Relaxed structures: I4/mcm CuAl2(110) on Pmc21 AlGaN2(100) [wurtzite (11-20)]

4 cells of CuAl2(110) on 3 of AlGaN2(100), with [1-1-1] along [001]; the film is strained by +4.7% and −2.4% in the plane and −0.8% along its normal. The learned potential PET-MAD placed the film on the substrate, for up to three pairs of terminations. DFT then relaxed up to 6 Å on each side of the interface, with the rest of the substrate held and the rest of the film rigid, and the same atoms of each slab alone.

The interface (84 Al, 24 Cu, 36 Ga and 72 N atoms), relaxed in r2SCAN+rVV10:
216
Lattice="5.0877 0 0 0 16.3052 0 0 0 43.2" pbc="T T F"
N 3.234 1.844 6.651
N 0.689 3.591 6.652
N 3.234 7.279 6.651
N 0.689 9.027 6.652
N 3.234 12.714 6.651
N 0.689 14.462 6.652
Al 4.994 1.993 6.863
Al 2.449 3.441 6.866
Al 4.994 7.428 6.863
Al 2.449 8.876 6.866
Al 4.994 12.863 6.863
Al 2.449 14.311 6.866
N 0.597 0.937 8.219
Ga 2.554 0.9 8.168
Ga 0.01 4.534 8.169
N 3.14 4.497 8.221
Ga 2.554 6.335 8.168
N 0.597 6.372 8.219
N 3.14 9.932 8.221
Ga 0.01 9.969 8.169
N 0.597 11.807 8.219
Ga 2.554 11.77 8.168
Ga 0.01 15.404 8.169
N 3.14 15.367 8.221
Al 0.003 1.819 9.81
N 3.195 1.841 9.785
N 0.65 3.593 9.785
Al 2.546 3.615 9.811
Al 0.003 7.254 9.81
N 3.195 7.277 9.785
N 0.65 9.028 9.785
Al 2.546 9.05 9.811
Al 0.003 12.689 9.81
N 3.195 12.712 9.785
N 0.65 14.463 9.785
Al 2.546 14.485 9.811
N 0.588 0.94 11.363
Ga 2.547 0.913 11.359
Ga 0.003 4.521 11.359
N 3.132 4.494 11.363
Ga 2.547 6.348 11.359
N 0.588 6.375 11.363
N 3.132 9.929 11.363
Ga 0.003 9.956 11.359
N 0.588 11.81 11.363
Ga 2.547 11.783 11.359
Ga 0.003 15.392 11.359
N 3.132 15.364 11.363
Al 0 1.816 12.928
N 3.199 1.854 12.928
N 0.655 3.581 12.928
Al 2.544 3.619 12.928
Al 0 7.251 12.928
N 3.199 7.289 12.928
N 0.655 9.017 12.928
Al 2.544 9.054 12.928
Al 0 12.687 12.928
N 3.199 12.724 12.928
N 0.655 14.452 12.928
Al 2.544 14.489 12.928
N 0.58 0.944 14.499
Ga 2.542 0.915 14.499
N 3.124 4.491 14.499
Ga 5.086 4.52 14.499
N 0.58 6.379 14.499
Ga 2.542 6.35 14.499
N 3.124 9.926 14.499
Ga 5.086 9.955 14.499
N 0.58 11.814 14.499
Ga 2.542 11.785 14.499
N 3.124 15.361 14.499
Ga 5.086 15.39 14.499
Al 0 1.816 16.07
N 3.199 1.854 16.07
N 0.655 3.581 16.07
Al 2.544 3.619 16.07
Al 0 7.251 16.07
N 3.199 7.289 16.07
N 0.655 9.017 16.07
Al 2.544 9.054 16.07
Al 0 12.687 16.07
N 3.199 12.724 16.07
N 0.655 14.452 16.07
Al 2.544 14.489 16.07
N 0.58 0.944 17.64
Ga 2.542 0.915 17.64
N 3.124 4.491 17.64
Ga 5.086 4.52 17.64
N 0.58 6.379 17.64
Ga 2.542 6.35 17.64
N 3.124 9.926 17.64
Ga 5.086 9.955 17.64
N 0.58 11.814 17.64
Ga 2.542 11.785 17.64
N 3.124 15.361 17.64
Ga 5.086 15.39 17.64
Al 5.081 1.832 19.213
N 3.189 1.873 19.209
N 0.645 3.605 19.239
Al 2.541 3.639 19.234
Al 0.004 7.231 19.235
N 3.196 7.263 19.238
N 0.656 8.997 19.206
Al 2.548 9.037 19.214
N 3.198 12.728 19.181
Al 5.082 12.687 19.184
N 0.65 14.45 19.185
Al 2.535 14.489 19.186
N 0.594 11.774 20.708
Ga 2.541 11.764 20.727
N 3.122 15.404 20.713
Ga 5.068 15.412 20.729
Ga 2.523 0.936 20.775
N 0.568 0.955 20.777
N 3.114 4.49 20.839
Ga 5.078 4.51 20.841
N 0.581 6.375 20.837
Ga 2.545 6.359 20.841
Ga 0.005 9.934 20.773
N 3.138 9.918 20.774
Al 0.007 12.685 22.229
N 3.224 12.758 22.212
N 0.661 14.428 22.22
Al 2.531 14.49 22.234
Al 5.057 1.738 22.39
N 3.174 1.833 22.382
N 0.639 3.507 22.417
Al 2.529 3.604 22.427
Al 0.022 7.266 22.426
N 3.221 7.359 22.409
N 0.681 9.032 22.369
Al 2.565 9.132 22.393
N 0.628 11.875 23.785
N 3.112 15.3 23.803
N 0.55 0.733 23.879
Ga 2.538 0.813 23.919
N 3.123 4.566 23.929
N 0.624 6.305 23.935
Ga 0.066 10.048 23.909
N 3.176 10.136 23.876
Ga 2.593 11.995 23.874
Ga 5.084 15.173 23.885
Ga 0.007 4.395 23.993
Ga 2.579 6.482 23.986
Al 0.371 13.024 25.281
Al 2.905 14.13 25.293
Al 0.32 1.108 25.69
Al 3.027 9.829 25.712
Al 3.019 4.654 25.81
Al 0.333 6.274 25.794
Al 2.827 1.927 26.128
Al 0.593 8.998 26.109
Al 0.395 3.578 26.723
Al 2.969 7.34 26.72
Al 0.411 11.486 27.411
Al 2.984 15.72 27.418
Cu 1.688 13.609 27.621
Cu 1.685 5.45 27.84
Cu 2.961 11.521 27.806
Cu 0.439 15.698 27.798
Cu 3.016 3.462 27.934
Cu 0.398 7.456 27.921
Cu 4.322 1.449 27.959
Cu 4.159 9.454 27.951
Al 1.648 1.478 28.645
Al 4.235 5.466 28.579
Al 4.242 13.607 28.59
Al 1.748 9.434 28.656
Al 1.681 12.209 29.899
Al 1.712 15.006 29.899
Al 4.319 2.848 30.024
Al 1.664 4.031 29.973
Al 1.729 6.874 29.975
Al 4.168 8.061 30.015
Al 4.286 10.973 29.976
Al 4.2 16.238 29.98
Al 1.696 1.376 31.311
Al 4.24 5.453 31.311
Al 1.696 9.529 31.311
Al 4.24 13.605 31.311
Cu 4.237 1.376 32.044
Cu 1.694 5.452 32.044
Cu 4.237 9.528 32.044
Cu 1.694 13.605 32.044
Cu 2.966 3.414 32.074
Cu 0.422 7.491 32.074
Cu 2.966 11.567 32.074
Cu 0.422 15.643 32.074
Al 0.424 3.413 32.784
Al 2.968 7.49 32.784
Al 0.424 11.566 32.784
Al 2.968 15.642 32.784
Al 0.439 0.789 34.125
Al 2.945 1.963 34.125
Al 2.983 4.865 34.125
Al 0.401 6.04 34.125
Al 0.439 8.941 34.125
Al 2.945 10.116 34.125
Al 2.983 13.018 34.125
Al 0.401 14.192 34.125
Al 0.42 3.414 35.52
Al 2.964 7.491 35.52
Al 0.42 11.567 35.52
Al 2.964 15.643 35.52
Cu 4.236 1.374 36.247
Cu 2.965 3.414 36.182
Cu 1.692 5.451 36.247
Cu 0.421 7.491 36.182
Cu 4.236 9.527 36.247
Cu 2.965 11.567 36.182
Cu 1.692 13.603 36.247
Cu 0.421 15.643 36.182
Al 1.693 1.378 36.639
Al 4.237 5.455 36.639
Al 1.693 9.531 36.639
Al 4.237 13.607 36.639

The strained slab of I4/mcm CuAl2(110) alone (48 Al and 24 Cu atoms), relaxed in r2SCAN+rVV10:
72
Lattice="5.0877 0 0 0 16.3052 0 0 0 24" pbc="T T F"
Al 0.448 0.75 6.568
Al 2.913 1.993 6.568
Al 2.992 4.826 6.567
Al 0.369 6.069 6.569
Al 0.448 8.902 6.568
Al 2.912 10.145 6.568
Al 2.992 12.978 6.567
Al 0.368 14.221 6.568
Al 0.41 3.41 7.747
Al 2.954 7.486 7.743
Al 0.41 11.562 7.746
Al 2.953 15.638 7.744
Cu 4.225 1.371 8.703
Cu 2.954 3.41 8.672
Cu 1.681 5.448 8.704
Cu 0.41 7.486 8.672
Cu 4.225 9.524 8.704
Cu 2.954 11.562 8.672
Cu 1.681 13.6 8.703
Cu 0.41 15.639 8.672
Al 1.682 1.371 9.345
Al 4.225 5.449 9.345
Al 1.682 9.524 9.345
Al 4.225 13.601 9.345
Al 4.28 2.82 10.766
Al 1.631 3.998 10.767
Al 1.736 6.896 10.766
Al 4.175 8.074 10.767
Al 4.28 10.973 10.766
Al 1.631 12.15 10.767
Al 1.736 15.049 10.766
Al 4.175 16.227 10.767
Al 1.687 1.37 12.093
Al 4.231 5.446 12.093
Al 1.687 9.523 12.093
Al 4.231 13.599 12.093
Cu 4.228 1.369 12.827
Cu 1.684 5.446 12.827
Cu 4.228 9.522 12.827
Cu 1.684 13.598 12.827
Cu 2.957 3.408 12.857
Cu 0.413 7.484 12.857
Cu 2.957 11.56 12.857
Cu 0.413 15.637 12.857
Al 0.415 3.407 13.566
Al 2.959 7.483 13.566
Al 0.415 11.56 13.566
Al 2.959 15.636 13.566
Al 0.43 0.782 14.907
Al 2.936 1.957 14.907
Al 2.974 4.859 14.907
Al 0.392 6.033 14.907
Al 0.43 8.935 14.907
Al 2.936 10.11 14.907
Al 2.974 13.011 14.907
Al 0.392 14.186 14.907
Al 0.411 3.408 16.302
Al 2.954 7.484 16.302
Al 0.411 11.561 16.302
Al 2.954 15.637 16.302
Cu 4.227 1.368 17.029
Cu 2.956 3.408 16.964
Cu 1.683 5.444 17.029
Cu 0.412 7.484 16.964
Cu 4.227 9.521 17.029
Cu 2.956 11.561 16.964
Cu 1.683 13.597 17.029
Cu 0.412 15.637 16.964
Al 1.684 1.372 17.422
Al 4.228 5.448 17.422
Al 1.684 9.525 17.422
Al 4.228 13.601 17.422

The interface (84 Al, 24 Cu, 36 Ga and 72 N atoms), relaxed in r2SCAN+rVV10:
216
Lattice="5.0877 0 0 0 16.3052 0 0 0 43.2" pbc="T T F"
N 0.616 0.947 6.654
N 3.158 4.485 6.655
N 0.616 6.382 6.654
N 3.158 9.92 6.655
N 0.616 11.817 6.654
N 3.158 15.355 6.655
Ga 2.424 0.736 6.834
Ga 4.968 4.695 6.834
Ga 2.424 6.171 6.834
Ga 4.968 10.13 6.834
Ga 2.424 11.606 6.834
Ga 4.968 15.565 6.834
Al 0.004 1.836 8.162
N 3.204 1.845 8.187
N 0.656 3.588 8.188
Al 2.545 3.597 8.161
Al 0.004 7.271 8.162
N 3.204 7.28 8.187
N 0.656 9.024 8.188
Al 2.545 9.032 8.161
Al 0.004 12.706 8.162
N 3.204 12.715 8.187
N 0.656 14.459 8.188
Al 2.545 14.467 8.161
Ga 2.541 0.906 9.787
N 0.579 0.953 9.764
N 3.122 4.481 9.763
Ga 5.083 4.528 9.788
Ga 2.541 6.341 9.787
N 0.579 6.388 9.764
N 3.122 9.916 9.763
Ga 5.083 9.963 9.788
N 0.579 11.823 9.764
Ga 2.541 11.777 9.787
N 3.122 15.351 9.763
Ga 5.083 15.398 9.788
N 3.194 1.85 11.337
Al 5.086 1.818 11.339
N 0.649 3.585 11.338
Al 2.541 3.617 11.339
N 3.194 7.285 11.337
Al 5.086 7.253 11.339
N 0.649 9.02 11.338
Al 2.541 9.052 11.339
N 3.194 12.72 11.337
Al 5.086 12.688 11.339
N 0.649 14.455 11.338
Al 2.541 14.487 11.339
N 0.58 0.944 12.907
Ga 2.542 0.915 12.907
N 3.124 4.491 12.907
Ga 5.086 4.52 12.907
N 0.58 6.379 12.907
Ga 2.542 6.35 12.907
N 3.124 9.926 12.907
Ga 5.086 9.955 12.907
N 0.58 11.814 12.907
Ga 2.542 11.785 12.907
N 3.124 15.361 12.907
Ga 5.086 15.39 12.907
Al 0 1.816 14.477
N 3.199 1.854 14.477
N 0.655 3.581 14.477
Al 2.544 3.619 14.477
Al 0 7.251 14.477
N 3.199 7.289 14.477
N 0.655 9.017 14.477
Al 2.544 9.054 14.477
Al 0 12.687 14.477
N 3.199 12.724 14.477
N 0.655 14.452 14.477
Al 2.544 14.489 14.477
N 0.58 0.944 16.048
Ga 2.542 0.915 16.048
N 3.124 4.491 16.048
Ga 5.086 4.52 16.048
N 0.58 6.379 16.048
Ga 2.542 6.35 16.048
N 3.124 9.926 16.048
Ga 5.086 9.955 16.048
N 0.58 11.814 16.048
Ga 2.542 11.785 16.048
N 3.124 15.361 16.048
Ga 5.086 15.39 16.048
Al 0 1.816 17.619
N 3.199 1.854 17.619
N 0.655 3.581 17.619
Al 2.544 3.619 17.619
Al 0 7.251 17.619
N 3.199 7.289 17.619
N 0.655 9.017 17.619
Al 2.544 9.054 17.619
Al 0 12.687 17.619
N 3.199 12.724 17.619
N 0.655 14.452 17.619
Al 2.544 14.489 17.619
N 0.585 0.936 19.159
Ga 2.535 0.914 19.166
N 3.122 4.517 19.184
Ga 5.082 4.537 19.192
N 0.578 6.396 19.211
Ga 2.542 6.373 19.215
Ga 0.004 9.932 19.216
N 3.127 9.908 19.21
N 0.587 11.787 19.18
Ga 2.547 11.768 19.195
N 3.132 15.372 19.154
Ga 5.082 15.393 19.165
Al 5.076 1.834 20.7
N 3.194 1.883 20.698
Al 2.531 3.637 20.746
Al 0.009 12.669 20.743
N 0.664 14.425 20.694
Al 2.546 14.473 20.696
N 0.642 3.597 20.761
Al 5.084 7.239 20.81
N 3.187 7.281 20.824
N 0.65 9.019 20.823
Al 2.549 9.064 20.808
N 3.207 12.711 20.759
N 0.59 0.916 22.2
Ga 2.528 0.916 22.231
Ga 0.001 15.392 22.227
N 3.151 15.399 22.188
N 0.606 11.833 22.339
Ga 5.062 4.447 22.388
N 3.109 4.467 22.351
N 0.574 6.302 22.379
Ga 2.531 6.324 22.417
Ga 0.018 9.981 22.419
N 3.148 10.002 22.374
Ga 2.56 11.86 22.393
Al 5.064 1.656 23.806
N 3.194 1.766 23.819
N 0.696 14.538 23.8
Al 2.562 14.651 23.792
N 0.639 3.397 23.894
Al 2.527 3.485 23.863
Al 5.08 7.19 23.91
N 3.207 7.351 23.92
N 0.698 8.947 23.925
Al 2.56 9.117 23.9
Al 0.04 12.815 23.85
N 3.248 12.916 23.891
Al 2.99 0.516 25.286
Al 0.463 15.769 25.278
Al 0.416 3.845 25.713
Al 3.071 12.533 25.735
Al 3.103 7.39 25.838
Al 0.4 8.977 25.816
Al 2.928 4.674 26.11
Al 0.626 11.683 26.092
Al 0.45 6.306 26.718
Al 3.034 10.053 26.715
Al 3.057 2.138 27.391
Al 0.478 14.196 27.386
Cu 1.761 0.021 27.634
Cu 0.51 2.109 27.791
Cu 3.031 14.239 27.797
Cu 1.752 8.165 27.868
Cu 0.463 10.17 27.939
Cu 4.387 4.166 27.974
Cu 3.083 6.18 27.952
Cu 4.229 12.17 27.97
Al 4.312 0.02 28.594
Al 1.722 4.191 28.641
Al 4.3 8.184 28.608
Al 1.808 12.154 28.65
Al 1.786 1.421 29.903
Al 1.748 14.923 29.901
Al 4.27 2.646 29.981
Al 4.386 5.561 30.035
Al 1.731 6.741 29.989
Al 1.798 9.594 29.991
Al 4.237 10.779 30.027
Al 4.357 13.694 29.979
Al 4.308 0.015 31.321
Al 1.764 4.092 31.321
Al 4.308 8.168 31.321
Al 1.764 12.245 31.321
Cu 1.761 0.015 32.054
Cu 0.49 2.054 32.084
Cu 4.305 4.091 32.054
Cu 3.034 6.13 32.084
Cu 1.761 8.168 32.054
Cu 0.49 10.206 32.084
Cu 4.305 12.244 32.054
Cu 3.034 14.282 32.084
Al 3.036 2.053 32.794
Al 0.492 6.129 32.794
Al 3.036 10.205 32.794
Al 0.492 14.282 32.794
Al 0.469 0.603 34.134
Al 0.507 3.504 34.135
Al 3.013 4.679 34.134
Al 3.051 7.581 34.135
Al 0.469 8.755 34.134
Al 0.507 11.657 34.135
Al 3.013 12.832 34.134
Al 3.051 15.733 34.135
Al 3.031 2.054 35.529
Al 0.488 6.13 35.529
Al 3.031 10.206 35.529
Al 0.488 14.283 35.529
Cu 0.489 2.054 36.191
Cu 3.033 6.13 36.191
Cu 0.489 10.206 36.191
Cu 3.033 14.283 36.191
Cu 1.76 0.013 36.257
Cu 4.304 4.09 36.257
Cu 1.76 8.166 36.257
Cu 4.304 12.242 36.257
Al 4.305 0.018 36.649
Al 1.761 4.094 36.649
Al 4.305 8.17 36.649
Al 1.761 12.246 36.649

The interface (84 Al, 24 Cu, 36 Ga and 72 N atoms), relaxed in r2SCAN+rVV10:
216
Lattice="5.0877 0 0 0 16.3052 0 0 0 43.2" pbc="T T F"
N 3.234 1.844 6.601
N 0.689 3.591 6.601
N 3.234 7.279 6.601
N 0.689 9.027 6.601
N 3.234 12.714 6.601
N 0.689 14.462 6.601
Al 4.994 1.993 6.813
Al 2.449 3.441 6.816
Al 4.994 7.428 6.813
Al 2.449 8.876 6.816
Al 4.994 12.863 6.813
Al 2.449 14.311 6.816
Ga 2.554 0.9 8.117
Ga 0.01 4.534 8.118
Ga 2.554 6.335 8.117
Ga 0.01 9.969 8.118
Ga 2.554 11.77 8.117
Ga 0.01 15.404 8.118
N 0.597 0.937 8.169
N 3.14 4.497 8.171
N 0.597 6.372 8.169
N 3.14 9.932 8.171
N 0.597 11.807 8.169
N 3.14 15.367 8.171
N 3.195 1.841 9.735
N 0.65 3.593 9.735
N 3.195 7.277 9.735
N 0.65 9.028 9.735
N 3.195 12.712 9.735
N 0.65 14.463 9.735
Al 0.003 1.819 9.759
Al 2.546 3.615 9.76
Al 0.003 7.254 9.759
Al 2.546 9.05 9.76
Al 0.003 12.689 9.759
Al 2.546 14.485 9.76
N 0.588 0.94 11.313
Ga 2.547 0.913 11.309
Ga 0.003 4.521 11.309
N 3.132 4.494 11.313
Ga 2.547 6.348 11.309
N 0.588 6.375 11.313
N 3.132 9.929 11.313
Ga 0.003 9.956 11.309
N 0.588 11.81 11.313
Ga 2.547 11.783 11.309
Ga 0.003 15.392 11.309
N 3.132 15.364 11.313
Al 0 1.816 12.878
N 3.199 1.854 12.878
N 0.655 3.581 12.878
Al 2.544 3.619 12.878
Al 0 7.251 12.878
N 3.199 7.289 12.878
N 0.655 9.017 12.878
Al 2.544 9.054 12.878
Al 0 12.687 12.878
N 3.199 12.724 12.878
N 0.655 14.452 12.878
Al 2.544 14.489 12.878
N 0.58 0.944 14.448
Ga 2.542 0.915 14.448
N 3.124 4.491 14.448
Ga 5.086 4.52 14.448
N 0.58 6.379 14.448
Ga 2.542 6.35 14.448
N 3.124 9.926 14.448
Ga 5.086 9.955 14.448
N 0.58 11.814 14.448
Ga 2.542 11.785 14.448
N 3.124 15.361 14.448
Ga 5.086 15.39 14.448
Al 0 1.816 16.019
N 3.199 1.854 16.019
N 0.655 3.581 16.019
Al 2.544 3.619 16.019
Al 0 7.251 16.019
N 3.199 7.289 16.019
N 0.655 9.017 16.019
Al 2.544 9.054 16.019
Al 0 12.687 16.019
N 3.199 12.724 16.019
N 0.655 14.452 16.019
Al 2.544 14.489 16.019
N 0.58 0.944 17.59
Ga 2.542 0.915 17.59
N 3.124 4.491 17.59
Ga 5.086 4.52 17.59
N 0.58 6.379 17.59
Ga 2.542 6.35 17.59
N 3.124 9.926 17.59
Ga 5.086 9.955 17.59
N 0.58 11.814 17.59
Ga 2.542 11.785 17.59
N 3.124 15.361 17.59
Ga 5.086 15.39 17.59
N 3.188 12.731 19.147
Al 5.076 12.693 19.146
Al 0.005 1.819 19.178
N 3.198 1.848 19.175
N 0.661 3.586 19.176
Al 2.554 3.619 19.167
Al 0.007 7.241 19.157
N 3.205 7.278 19.162
N 0.654 9.008 19.154
Al 2.544 9.043 19.155
N 0.644 14.46 19.153
Al 2.532 14.498 19.153
N 3.156 4.487 20.731
Ga 2.571 6.34 20.744
N 0.615 6.361 20.712
N 3.122 9.929 20.709
Ga 5.075 9.953 20.714
N 0.568 11.794 20.686
Ga 2.517 11.773 20.688
N 3.109 15.377 20.71
Ga 5.061 15.409 20.706
Ga 2.542 0.927 20.764
N 0.579 0.959 20.765
Ga 0.027 4.505 20.774
Al 0.055 7.283 22.248
N 3.179 12.738 22.244
N 0.634 14.374 22.213
Al 2.592 3.642 22.321
N 3.266 7.318 22.28
N 0.664 9.041 22.289
Al 2.549 9.058 22.296
Al 5.051 12.641 22.258
Al 2.498 14.486 22.277
Al 0.019 1.797 22.394
N 3.217 1.876 22.358
N 0.706 3.58 22.385
Ga 2.455 11.741 23.699
Ga 4.946 15.217 23.705
N 0.583 0.73 23.832
N 3.268 4.587 23.782
N 0.749 6.492 23.778
N 3.107 9.955 23.823
N 0.573 11.77 23.766
N 3.093 15.383 23.764
Ga 2.536 0.892 23.878
Ga 2.721 6.454 23.926
Ga 5.032 9.969 23.874
Ga 0.161 4.631 23.951
Al 0.63 7.57 25.335
Al 3.09 3.934 25.51
Al 0.614 0.216 25.668
Cu 2.042 9.789 25.737
Cu 0.758 12.045 25.864
Cu 3.18 7.728 26.088
Al 3.356 12.056 26.097
Cu 0.646 3.87 26.246
Cu 4.625 14.225 26.153
Cu 3.184 16.164 26.155
Cu 2.069 1.951 26.322
Cu 4.444 5.812 26.458
Al 4.667 9.789 26.777
Al 1.906 14.177 26.866
Al 4.424 1.972 27.075
Al 1.908 5.864 27.119
Al 1.984 8.582 28.143
Al 1.917 11.404 28.187
Al 1.887 0.446 28.323
Al 4.559 7.396 28.317
Al 4.537 12.747 28.278
Al 4.496 15.572 28.294
Al 1.95 3.311 28.376
Al 4.431 4.442 28.431
Al 4.519 10.001 29.578
Al 1.931 14.105 29.645
Al 4.486 1.856 29.77
Al 1.948 5.946 29.787
Cu 1.97 10.013 30.297
Cu 1.938 1.865 30.423
Cu 4.487 5.951 30.406
Cu 3.238 8.001 30.417
Cu 0.68 12.043 30.353
Cu 4.472 14.089 30.386
Cu 3.203 16.126 30.421
Cu 0.674 3.901 30.499
Al 3.216 3.903 31.176
Al 0.672 7.979 31.176
Al 3.216 12.055 31.176
Al 0.672 16.132 31.176
Al 3.259 1.286 32.499
Al 0.626 2.447 32.499
Al 0.715 5.362 32.499
Al 3.17 6.523 32.499
Al 3.259 9.438 32.499
Al 0.626 10.599 32.499
Al 0.715 13.514 32.499
Al 3.17 14.676 32.499
Al 3.216 3.903 33.905
Al 0.672 7.979 33.905
Al 3.216 12.056 33.905
Al 0.672 16.132 33.905
Cu 1.942 1.866 34.584
Cu 0.669 3.904 34.561
Cu 4.486 5.943 34.584
Cu 3.213 7.98 34.561
Cu 1.942 10.019 34.584
Cu 0.669 12.056 34.561
Cu 4.486 14.095 34.584
Cu 3.213 16.133 34.561
Al 4.487 1.864 35.454
Al 1.944 5.94 35.454
Al 4.487 10.017 35.454
Al 1.944 14.093 35.454
Al 1.906 0.441 36.686
Al 1.963 3.291 36.688
Al 4.45 4.517 36.686
Al 4.507 7.368 36.688
Al 1.906 8.594 36.686
Al 1.963 11.444 36.688
Al 4.45 12.67 36.686
Al 4.507 15.52 36.688

The strained slab of I4/mcm CuAl2(110) alone (48 Al and 24 Cu atoms), relaxed in r2SCAN+rVV10:
72
Lattice="5.0877 0 0 0 16.3052 0 0 0 24" pbc="T T F"
Al 3.247 3.897 6.469
Al 0.703 7.974 6.469
Al 3.247 12.05 6.469
Al 0.703 16.126 6.469
Cu 0.703 3.897 6.941
Cu 3.247 7.974 6.941
Cu 0.703 12.05 6.941
Cu 3.247 16.126 6.941
Cu 1.975 1.859 6.991
Cu 4.519 5.936 6.991
Cu 1.975 10.012 6.991
Cu 4.519 14.088 6.991
Al 4.519 1.859 7.612
Al 1.975 5.936 7.611
Al 4.519 10.012 7.611
Al 1.975 14.088 7.611
Al 1.951 0.418 9.052
Al 2 3.301 9.052
Al 4.494 4.494 9.052
Al 4.544 7.377 9.052
Al 1.951 8.57 9.052
Al 2 11.454 9.052
Al 4.495 12.647 9.052
Al 4.544 15.53 9.052
Al 4.52 1.859 10.417
Al 1.976 5.936 10.417
Al 4.52 10.012 10.417
Al 1.976 14.088 10.417
Cu 1.975 1.86 11.119
Cu 4.519 5.936 11.119
Cu 1.976 10.012 11.119
Cu 4.519 14.088 11.119
Cu 0.704 3.898 11.17
Cu 3.248 7.974 11.17
Cu 0.704 12.05 11.17
Cu 3.248 16.127 11.17
Al 3.248 3.897 11.908
Al 0.705 7.974 11.908
Al 3.248 12.05 11.908
Al 0.705 16.126 11.908
Al 3.292 1.28 13.232
Al 0.659 2.441 13.232
Al 0.748 5.356 13.232
Al 3.203 6.518 13.232
Al 3.292 9.433 13.232
Al 0.659 10.594 13.232
Al 0.748 13.509 13.232
Al 3.203 14.67 13.232
Al 3.248 3.898 14.637
Al 0.705 7.974 14.637
Al 3.248 12.05 14.637
Al 0.705 16.127 14.637
Cu 1.975 1.861 15.316
Cu 0.701 3.898 15.293
Cu 4.519 5.937 15.316
Cu 3.245 7.975 15.293
Cu 1.975 10.014 15.316
Cu 0.701 12.051 15.293
Cu 4.519 14.09 15.316
Cu 3.245 16.127 15.293
Al 4.52 1.858 16.186
Al 1.976 5.935 16.186
Al 4.52 10.011 16.186
Al 1.976 14.087 16.186
Al 1.938 0.436 17.418
Al 1.995 3.286 17.42
Al 4.482 4.512 17.418
Al 4.539 7.362 17.42
Al 1.938 8.588 17.418
Al 1.995 11.438 17.42
Al 4.482 12.664 17.418
Al 4.539 15.515 17.42
